Relaxed structures: amorphous Ga50Hf31Al19 oxide

A learned potential made each cell by melting and quenching, and DFT then relaxed it at 0 K.

A cell of the glass, with its volume free (Al7Ga19Hf12O63), relaxed in r2SCAN+rVV10:
101
Lattice="10.6187 0 0 0 10.6187 0 0 0 10.6187" pbc="T T T"
Ga 10.597 8.812 0.012
O 6.123 10.563 0.018
O 10.573 5.051 0.07
O 6.659 7.549 0.074
O 3.716 0.44 0.251
O 1.949 2.484 0.482
O 5.557 5.198 0.513
O 6.789 2.993 0.834
Ga 8.862 4.701 0.835
O 1.365 9.79 0.784
Hf 1.506 6.054 0.995
Al 4.778 9.798 1.062
Ga 5.015 3.597 1.32
O 9.395 2.997 1.434
O 0.008 7.461 1.409
Ga 2.822 1.239 1.715
Ga 0.594 2.86 1.679
Ga 6.925 7.359 1.891
O 8.113 5.656 2.197
O 2.537 7.398 2.226
O 5.947 9.112 2.211
O 4.084 2.447 2.386
O 1.327 4.519 2.395
Ga 1.924 9.184 2.417
Hf 7.588 2.296 2.505
O 3.486 10.157 2.501
O 1.19 1.458 2.789
O 8.244 8.242 2.975
O 8.556 0.622 3.131
O 5.574 6.78 3.095
Ga 9.987 7.725 3.178
O 6.065 3.662 3.314
Ga 3.798 7.225 3.512
O 6.161 1.061 3.597
Hf 7.109 9.818 3.678
O 0.697 8.884 3.805
Ga 8.789 5.025 3.862
O 8.658 3.208 3.957
O 3.622 5.427 4.006
Ga 2.066 4.47 4.118
O 10.293 6.079 4.069
Hf 4.733 2.357 4.423
O 2.747 2.791 4.509
Hf 5.728 5.28 4.451
Ga 1.407 1.459 4.704
Ga 8.745 1.446 4.955
O 7.584 5.631 5.093
O 3.332 8.076 5.059
O 2.431 0.003 5.217
O 5.922 9.16 5.43
O 10.404 1.724 5.55
Ga 1.55 9.004 5.545
O 8.179 10.221 5.45
O 1.096 4.611 5.694
O 5.001 3.91 5.785
O 9.068 7.652 5.783
O 4.691 1.057 5.972
Ga 10.506 6.226 6.013
O 7.341 1.861 6.165
O 5.475 6.37 6.213
Ga 6.343 0.214 6.277
O 1.203 7.423 6.543
O 0.321 9.942 6.64
O 1.913 1.94 6.731
Hf 4.569 8.208 6.693
Al 3.185 0.656 6.816
Ga 9.231 9.311 6.774
Hf 7.588 6.739 6.936
Al 1.752 3.786 7.168
O 9.157 5.485 7.244
Al 4.631 4.973 7.26
O 3.252 9.516 7.539
Hf 0.109 1.219 7.695
Al 7.799 1.67 7.9
O 3.329 3.965 7.891
O 3.598 6.695 7.921
O 8.905 0.255 7.971
O 9.243 2.698 8.049
O 6.369 0.045 8.113
O 0.996 5.374 8.078
O 8.41 8.2 8.076
Al 1.822 6.904 8.151
O 5.94 7.891 8.242
O 5.829 5.189 8.541
O 3.575 1.144 8.566
O 0.972 3.012 8.666
Hf 9.956 4.405 8.782
O 6.614 2.477 8.867
O 1.001 0.236 9.125
Ga 2.83 2.778 9.425
Ga 5.308 1.238 9.499
O 1.325 7.995 9.471
Hf 7.247 9.177 9.497
Hf 2.619 9.891 9.589
Al 6.423 3.992 9.806
O 8.135 4.675 9.786
Hf 4.85 6.69 9.855
O 4.559 2.976 10.19
O 3.022 5.862 10.439
O 4.104 8.543 10.492
O 8.916 9.341 10.51

A cell of the glass, with its volume free (Al7Ga19Hf12O63), relaxed in r2SCAN+rVV10:
101
Lattice="10.5538 0 0 0 10.5538 0 0 0 10.5538" pbc="T T T"
Hf 3.097 6.172 0.013
O 1.813 0.357 0.132
O 8.418 9.851 0.084
Al 8.054 5.423 0.189
O 9.292 4.207 0.407
O 8.789 7.016 0.399
O 5.88 3.71 0.534
O 10.04 1.399 0.614
O 1.156 5.939 0.757
O 2.762 8.017 0.803
Ga 5.977 1.899 0.946
O 4.868 6.654 0.978
O 7.838 1.835 1.299
O 10.474 8.77 1.323
O 3.469 4.56 1.409
O 5.509 9.31 1.422
Ga 1.283 1.32 1.63
Ga 9.431 2.936 1.762
O 7.358 5.583 1.838
Hf 9.118 10.315 1.937
O 0.754 3.177 1.967
Hf 5.422 5.034 2.077
Ga 0.876 7.243 2.148
Al 8.408 6.96 2.243
Hf 4.236 8.171 2.366
O 2.856 1.845 2.524
O 8.058 8.653 2.49
Ga 2.4 3.674 2.623
O 5.502 1.497 2.683
O 2.863 9.729 2.714
O 0.297 0.381 2.943
O 9.894 6.428 3.027
O 2.643 6.872 3.01
O 7.886 0.409 3.501
Ga 7.074 2.135 3.616
O 8.844 2.892 3.606
Hf 3.981 0.543 3.716
O 5.838 3.878 3.721
O 5.12 6.63 3.659
Al 1.377 9.775 3.71
O 0.793 8.196 3.921
O 5.168 9.437 4.047
Hf 7.206 9.253 4.25
O 2.854 4.441 4.284
O 7.703 7.114 4.376
Ga 3.454 6.218 4.545
Hf 9.851 7.387 4.919
O 9.189 9.269 4.98
O 2.252 10.496 5.017
O 3.639 1.945 5.144
O 0.743 3.069 5.084
Al 9.651 2.487 5.17
O 6.609 2.058 5.425
Hf 4.965 3.361 5.516
Ga 6.284 6.55 5.464
Ga 1.57 4.594 5.759
O 4.829 5.371 5.887
O 10.241 0.992 5.999
O 10.506 5.639 6.045
Hf 1.77 1.526 6.09
O 2.448 6.323 6.258
O 7.223 9.226 6.308
O 8.727 3.312 6.489
O 5.073 7.678 6.496
O 0.118 8.257 6.668
O 7.651 6.216 6.845
O 2.551 3.485 6.941
Hf 9.167 9.882 6.979
O 4.856 0.374 7.096
Ga 9.053 4.998 7.149
Al 7.274 2.354 7.169
Ga 5.621 9.328 7.209
O 5.812 3.395 7.326
Ga 4.024 6.447 7.472
O 7.788 0.732 7.695
O 2.114 0.907 7.95
Hf 0.989 7.002 7.937
Ga 7.424 7.186 8.488
O 8.828 8.37 8.527
Ga 3.963 0.934 8.57
O 9.951 5.64 8.647
O 9.983 0.4 8.688
Al 2.763 3.729 8.695
O 2.934 7.477 8.657
O 6.078 8.437 8.84
O 4.273 5.149 8.883
O 7.566 2.918 8.976
O 1.863 5.277 9.011
Ga 5.828 3.955 9.144
O 4.045 2.623 9.263
Ga 0.875 1.247 9.367
O 6.996 5.592 9.379
O 0.697 8.378 9.407
O 1.194 3.052 9.502
O 3.922 9.916 9.534
Hf 8.312 1.158 9.703
O 6.173 0.79 10.034
Ga 0.344 4.676 10.107
Ga 2.287 9.199 10.056
Al 9.592 8.475 10.227
Ga 5.633 9.552 10.237

A cell of the glass, with its volume free (Al7Ga19Hf11O61), relaxed in r2SCAN+rVV10:
98
Lattice="10.6152 0 0 0 10.6152 0 0 0 10.6152" pbc="T T T"
Hf 2.605 8.227 0.138
Hf 3.231 1.859 0.196
O 5.041 3.065 0.262
Hf 9.041 3.235 0.555
Ga 4.676 4.874 0.641
O 0.703 8.79 0.625
Hf 0.338 0.292 0.712
Ga 7.224 6.976 0.727
O 7.277 2.365 0.841
Hf 1.444 4.936 0.839
O 5.213 0.537 1.063
O 9.053 7.426 1.166
O 10.286 2.034 1.3
O 2.37 0.224 1.36
O 6.194 5.564 1.571
Al 5.707 2.156 1.741
Ga 5.067 9.255 1.73
O 3.367 5.104 1.888
O 3.548 7.973 1.944
O 1.106 6.57 2.12
O 6.606 8.26 2.054
O 3.834 2.295 2.376
O 8.941 4.259 2.363
O 1.219 3.741 2.523
Hf 10.452 8.165 2.515
O 10.128 10.212 2.456
Ga 3.242 0.569 2.935
Ga 7.188 4.683 2.892
O 6.366 3.025 3.243
Ga 2.603 7.052 3.233
Ga 2.934 3.953 3.35
O 4.615 10.01 3.394
Ga 10.24 3.511 3.596
Ga 7.259 7.878 3.742
O 1.475 8.486 3.802
Al 9.284 0.235 3.87
O 9.171 2 3.946
O 7.651 6.093 3.98
O 9.014 8.471 3.976
O 7.484 0.22 4.2
O 3.093 5.77 4.425
O 2.343 0.669 4.492
Ga 5.805 10.125 4.822
Hf 7.255 2.134 4.966
O 3.147 3.218 4.989
O 0.416 4.259 5.037
O 6.267 8.412 5.195
O 10.301 10.342 5.212
Ga 1.487 9.661 5.277
O 5.272 1.201 5.44
O 8.23 3.8 5.529
Al 3.498 1.579 5.578
O 5.783 5.058 5.566
Ga 9.497 8.781 5.92
Ga 4.121 5.525 5.99
Hf 7.646 5.632 6.022
O 9.217 6.948 6.243
O 0.695 8.314 6.474
O 2.959 9.887 6.487
Hf 1.568 3.754 6.552
O 8.124 1.568 6.749
O 2.533 1.872 6.99
Ga 9.033 3.165 7.32
Al 0.106 6.876 7.264
O 3.629 6.955 7.266
O 8.26 9.33 7.317
O 3.422 4.443 7.358
O 0.164 2.774 7.462
Al 3.654 8.657 7.535
O 1.222 5.582 7.641
O 6.666 6.556 7.609
O 8.852 4.942 7.745
O 0.066 0.001 7.873
O 5.278 9.222 7.944
Ga 6.875 8.312 8.038
Hf 1.944 0.397 8.166
Hf 8.822 0.447 8.309
O 6.399 3.523 8.27
Al 2.964 5.74 8.492
Ga 6.278 5.225 8.829
O 9.982 7.182 8.933
O 2.56 9.083 8.909
O 6.817 0.547 9.182
O 3.891 0.901 9.204
O 8.74 2.411 9.25
Al 9.287 5.595 9.29
Ga 6.685 2.344 9.606
O 4.654 5.69 9.602
Ga 5.245 10.306 9.565
O 1.43 1.246 9.91
O 7.406 8.191 9.855
O 7.72 5.451 10.128
O 2.255 6.396 10.074
Ga 9.317 8.413 10.168
O 9.39 10.245 10.178
O 2.5 3.662 10.388
O 10.303 4.717 10.425
O 4.603 8.879 10.563

A cell of the glass, with its volume free (Al7Ga19Hf12O63), relaxed in r2SCAN+rVV10:
101
Lattice="10.8809 0 0 0 10.8809 0 0 0 10.8809" pbc="T T T"
O 0.167 9.36 0.276
O 3.735 2.178 0.452
Ga 9.568 4.156 0.609
O 0.514 4.465 0.589
O 5.576 0.538 0.712
Hf 1.86 2.904 0.72
Hf 1.534 6.34 0.703
O 8.393 0.488 0.838
O 10.377 6.829 0.944
O 5.771 5.023 1.013
Hf 1.789 10.184 0.989
O 0.717 1.125 1.051
O 2.98 4.798 1.097
O 2.246 8.216 1.411
Al 4.529 1.354 1.919
Ga 6.917 10.769 1.889
O 9.115 3.143 2.116
O 6.991 8.998 2.074
O 3.159 0.273 2.268
Ga 10.422 1.758 2.5
Al 9.683 6.788 2.544
Hf 4.851 4.897 2.74
O 1.098 2.903 2.756
O 4.357 2.885 2.786
O 4.416 6.822 2.805
O 1.599 6.177 2.88
O 7.97 6.299 2.912
O 5.787 0.748 3.173
O 10.112 5.251 3.275
Hf 2.827 7.768 3.338
O 9.698 8.341 3.388
O 10.031 0.339 3.493
Ga 0.887 4.548 3.488
O 1.5 9.663 3.56
Hf 7.504 8.117 3.737
Hf 8.37 4.287 3.864
Al 2.939 10.665 3.939
O 6.33 4.125 3.978
Al 10.638 9.721 4.093
O 4.02 9.285 4.322
O 3.679 4.416 4.598
O 7.082 9.908 4.616
Hf 4.89 2.719 4.786
Al 5.548 10.812 4.847
O 3.838 0.939 4.903
O 8.901 2.696 4.862
O 6.143 7.363 5.149
O 0.854 4.46 5.346
O 2.873 7.077 5.275
O 6.3 1.417 5.708
Ga 2.503 5.273 5.686
O 8.736 5.297 5.662
O 8.463 8.046 5.759
O 10.778 9.516 5.855
Hf 4.462 8.09 6.17
Ga 8.706 1.633 6.287
Al 7.303 9.457 6.341
Al 10.356 5.042 6.434
O 5.434 9.858 6.45
O 0.446 6.571 6.688
Ga 10.083 7.948 6.686
O 4.939 3.31 6.77
Hf 7.311 6.468 6.811
O 8.403 10.738 6.818
O 10.56 1.328 6.993
O 5.152 6.53 7.22
Ga 6.011 1.874 7.485
O 2.769 5.216 7.5
Ga 10.138 10.452 7.518
O 7.047 8.323 7.731
O 10.239 4.027 7.827
Ga 4.701 4.847 7.753
O 2.98 8.188 7.83
O 7.812 2.345 7.873
O 9.028 6.583 7.973
Ga 1.795 6.719 8.018
O 6.795 4.944 8.055
O 10.33 8.796 8.354
Hf 10.727 2.37 8.728
O 4.742 1.401 8.78
Ga 7.934 4.039 9.134
O 6.879 0.011 9.288
O 9.712 0.467 9.329
Ga 7.031 9.056 9.365
O 4.382 4.322 9.476
O 0.84 6.682 9.6
Ga 3.528 8.48 9.576
O 1.508 2.573 9.677
Hf 9.738 7.154 9.774
O 5.27 8.94 9.882
Ga 7.969 1.365 10.008
Ga 4.977 10.818 9.955
Ga 4.978 2.724 10.115
O 9.297 2.852 10.12
O 6.8 2.851 10.229
O 8.73 5.352 10.323
O 3.274 6.83 10.324
O 3.048 10.161 10.279
O 8.471 8.642 10.399
Ga 9.529 10.186 10.817
Ga 4.391 5.504 10.864

A cell of the glass, with its volume free (Al8Ga18Hf11O61), relaxed in r2SCAN+rVV10:
98
Lattice="10.4616 0 0 0 10.4616 0 0 0 10.4616" pbc="T T T"
O 5.271 6.888 0.157
O 10.124 8.876 0.151
O 4.64 10.027 0.405
O 9.894 1.263 0.514
O 4.753 4.445 0.547
Hf 3.319 5.969 0.467
O 1.044 6.249 0.54
Ga 0.342 2.853 0.745
O 7.973 6.961 1.084
Ga 4.879 8.376 1.148
O 1.797 10.096 1.075
O 9.795 4.507 1.162
O 6.441 1.505 1.296
O 7.145 4.473 1.295
O 3.802 2.374 1.626
O 3.206 7.69 1.673
O 8.088 9.47 1.679
O 2.588 4.726 1.918
Hf 10.078 10.186 1.907
Hf 5.645 3.327 2.031
Al 8.478 5.442 2.063
Ga 0.859 5.214 2.306
Al 2.271 8.97 2.366
O 0.823 3.06 2.629
Ga 7.502 7.89 2.742
O 5.72 8.298 2.74
Al 7.067 0.879 2.858
O 8.795 1.137 2.865
Ga 2.742 3.055 3.012
O 9.933 6.164 2.997
O 0.676 8.582 2.963
O 0.698 0.647 3.529
O 7.445 6.021 3.454
O 6.469 2.401 3.649
O 3.245 9.718 3.607
O 4.48 4.075 3.717
O 8.603 8.569 4.123
O 6.488 10.255 4.091
Ga 10.157 7.581 4.16
Hf 9.87 2.046 4.272
O 1.743 5.146 4.348
O 9.188 3.976 4.423
O 3.088 2.045 4.547
Ga 2.209 0.442 4.648
O 4.263 7.108 4.641
Hf 4.889 8.919 4.596
Ga 3.57 5.462 4.656
Ga 7.773 5.151 5.047
Ga 5.315 2.853 5.08
Ga 7.777 9.678 5.419
O 8.851 0.786 5.578
Hf 0.259 4.722 5.698
O 10.017 6.657 5.737
O 6.479 4.122 5.823
O 0.501 2.597 5.989
O 1.138 10.039 5.989
O 6.243 8.956 6.189
O 3.647 9.815 6.182
O 5.376 1.703 6.426
O 3.999 4.896 6.394
O 7.265 6.47 6.36
O 2.071 7.402 6.704
Ga 10.024 0.026 6.806
O 9.012 8.947 6.931
O 9.057 4.684 7.048
Ga 5.738 5.459 6.983
Al 2.224 9.077 7.009
Al 4.28 0.695 7.184
O 1.489 4.579 7.239
Hf 8.855 6.943 7.523
O 4.809 6.96 7.722
Hf 2.906 6.018 7.779
O 2.746 1.309 7.881
Ga 5.883 8.431 7.923
Hf 1.275 2.713 8.016
O 10.255 1.178 8.219
Ga 7.943 3.961 8.37
O 5.129 10.12 8.414
O 6.234 4.705 8.631
O 0.049 6.737 8.724
O 1.878 9.468 8.748
O 7.399 7.794 8.872
O 7.698 2.281 9.114
O 0.09 3.666 9.419
O 2.901 4.543 9.383
O 8.468 5.465 9.447
O 2.79 7.227 9.429
Al 9.018 1.147 9.461
O 4.484 1.932 9.591
O 7.87 10.275 9.583
Ga 1.067 7.935 9.79
Hf 6.12 0.874 9.877
Hf 2.893 0.339 9.959
Al 10.209 5.373 9.976
O 1.956 2.189 10.218
Ga 6.657 5.653 10.286
Al 3.551 3.194 10.418
Ga 8.285 8.56 10.415

A cell of the glass, with its volume free (Al7Ga19Hf12O63), relaxed in r2SCAN+rVV10:
101
Lattice="10.6096 0 0 0 10.6096 0 0 0 10.6096" pbc="T T T"
O 4.418 1.752 0.176
O 1.842 8.443 0.229
O 10.552 3.187 0.327
O 8.328 5.071 0.35
O 9.777 8.015 0.324
Hf 3.634 10.454 0.397
Ga 2.561 5.107 0.731
Hf 5.781 5.641 0.688
O 5.721 10.436 0.663
O 10.466 10.404 0.843
Ga 8.702 9.818 0.957
Hf 6.338 1.728 1.213
Ga 0.624 7.136 1.205
O 7.358 8.566 1.263
O 2.192 0.957 1.432
Ga 1.254 2.552 1.426
O 5.404 3.826 1.578
O 8.13 3.038 1.74
O 2.577 3.72 2.004
O 5.028 7.26 2.013
O 2.172 6.378 2.055
O 8.041 0.548 2.171
Ga 8.639 4.957 2.297
O 3.51 9.59 2.304
O 7.038 5.864 2.426
O 10.012 6.256 2.474
Hf 1 10.348 2.567
O 5.364 1.612 2.948
O 0.923 8.365 2.868
O 0.365 1.859 2.99
Ga 9.038 2.154 3.144
Hf 3.379 7.487 3.087
Hf 6.801 7.786 3.053
Hf 4.255 3.534 3.239
O 9.385 3.991 3.711
Al 10.239 7.489 3.744
O 3.975 5.574 3.844
O 8.622 8.218 3.789
O 6.21 9.648 3.823
Hf 4.394 0.136 3.918
O 9.98 10.361 3.853
O 3.369 2.006 4.207
Ga 8.006 10.234 4.162
O 2.091 10.608 4.364
O 8.01 1.531 4.619
Ga 1.544 1.911 4.648
O 5.79 3.81 4.674
O 3.648 8.62 4.81
O 1.486 3.676 4.979
O 0.591 6.688 5.013
O 6.316 6.982 5.073
Hf 10.579 4.772 5.191
Ga 5.147 5.541 5.28
Ga 6.586 2.352 5.466
O 5.4 0.869 5.627
Al 10.286 10.234 5.575
Al 2.426 9.446 5.72
O 0.353 1.191 6.019
O 0.799 8.971 6.015
O 8.685 9.75 6.065
O 9.063 6.529 6.248
O 9.196 3.663 6.295
Ga 7.357 7.225 6.598
O 4.395 5.177 6.866
O 3.047 10.547 6.939
Ga 9.901 2.24 7.237
O 0.617 5.15 7.237
Hf 0.327 7.274 7.203
Ga 4.725 0.721 7.311
O 6.535 2.745 7.336
Ga 8.809 5.03 7.569
O 7.069 5.594 7.576
O 8.695 1.001 7.845
Ga 5.694 4.429 7.841
O 7.277 8.508 7.917
Al 8.597 9.765 7.936
Ga 2.12 1.162 8.1
O 3.767 2.114 8.138
O 2.059 7.459 8.103
O 0.858 2.453 8.218
O 10.238 9.079 8.317
O 6.013 0.24 8.498
Al 7.191 1.566 8.537
O 9.678 6.304 8.743
O 9.262 3.666 8.852
Hf 0.641 4.348 9.127
O 2.025 0.049 9.537
O 5.372 4.16 9.615
Ga 3.026 7.559 9.624
Al 4.031 3.006 9.661
O 4.317 8.901 9.723
O 8.143 10.021 9.765
O 2.487 3.764 9.922
Hf 6.37 9.011 9.897
Ga 0.535 9.462 9.914
O 7.428 2.232 10.114
O 6.738 6.955 10.054
Ga 8.634 6.761 10.186
O 1.007 5.785 10.499
O 3.906 6.151 10.515
Al 8.769 3.336 10.601
